Relaxed surfaces of DyFe5B2 (Immm)

Miller indices refer to the conventional cell with roughly a = 3.3 Å, b = 6.6 Å, c = 8.7 Å. A slab's termination, or an adsorbate's site, needn't be the most stable one. Unless it was free, the lattice is the bulk crystal's, which may come from another functional.

A (001) slab (4 B, 2 Dy and 10 Fe atoms, net moment 24 μB), relaxed in r2SCAN with the first 8 atoms held:
16
Lattice="3.2671 0 0 0 6.5992 0 0 0 22.6343" pbc="T T F"
Fe 0 1.246 6.428
Fe 0 5.353 6.428
B 1.634 0 7.064
B 0 3.3 7.256
Fe 1.634 2.085 7.924
Fe 1.634 4.514 7.924
Dy 0 0 9.366
Fe 0 3.3 9.366
Fe 1.634 2.077 10.742
Fe 1.634 4.522 10.742
B 1.634 0 11.497
B 0 3.3 11.553
Fe 0 1.23 12.313
Fe 0 5.369 12.313
Fe 1.634 0 13.641
Dy 1.634 3.3 13.569

A (001) slab with F added as an adsorbate (8 B, 4 Dy, 1 F and 20 Fe atoms, net moment 48 μB), relaxed in r2SCAN with the first 16 atoms held:
33
Lattice="6.5341 0 0 0 6.5992 0 0 0 22.6343" pbc="T T F"
Fe 0 1.246 6.428
Fe 3.267 1.246 6.428
Fe 0 5.353 6.428
Fe 3.267 5.353 6.428
B 1.634 0 7.064
B 4.901 0 7.064
B 0 3.3 7.256
B 3.267 3.3 7.256
Fe 1.634 2.085 7.924
Fe 4.901 2.085 7.924
Fe 1.634 4.514 7.924
Fe 4.901 4.514 7.924
Dy 0 0 9.366
Dy 3.267 0 9.366
Fe 0 3.3 9.366
Fe 3.267 3.3 9.366
Fe 1.646 2.084 10.746
Fe 4.888 2.084 10.746
Fe 1.646 4.515 10.746
Fe 4.888 4.515 10.746
B 1.641 0 11.481
B 4.893 0 11.481
B 0 3.3 11.571
B 3.267 3.3 11.583
Fe 0 1.226 12.265
Fe 3.267 1.232 12.319
Fe 0 5.374 12.265
Fe 3.267 5.368 12.319
Fe 1.619 0 13.608
Fe 4.916 0 13.608
Dy 1.563 3.3 13.688
Dy 4.971 3.3 13.688
F 0 3.299 15.236

A (001) slab (8 B, 4 Dy and 20 Fe atoms, net moment 48 μB), relaxed in r2SCAN with the first 16 atoms held:
32
Lattice="6.5341 0 0 0 6.5992 0 0 0 22.6343" pbc="T T F"
Fe 0 1.246 6.428
Fe 3.267 1.246 6.428
Fe 0 5.353 6.428
Fe 3.267 5.353 6.428
B 1.634 0 7.064
B 4.901 0 7.064
B 0 3.3 7.256
B 3.267 3.3 7.256
Fe 1.634 2.085 7.924
Fe 4.901 2.085 7.924
Fe 1.634 4.514 7.924
Fe 4.901 4.514 7.924
Dy 0 0 9.366
Dy 3.267 0 9.366
Fe 0 3.3 9.366
Fe 3.267 3.3 9.366
Fe 1.634 2.079 10.745
Fe 4.901 2.079 10.745
Fe 1.634 4.521 10.745
Fe 4.901 4.521 10.745
B 1.631 0 11.495
B 4.903 0 11.495
B 0 3.3 11.555
B 3.267 3.3 11.554
Fe 0 1.23 12.312
Fe 3.267 1.229 12.312
Fe 0 5.37 12.312
Fe 3.267 5.371 12.312
Fe 1.633 0 13.64
Fe 4.901 0 13.64
Dy 1.633 3.3 13.571
Dy 4.901 3.3 13.571
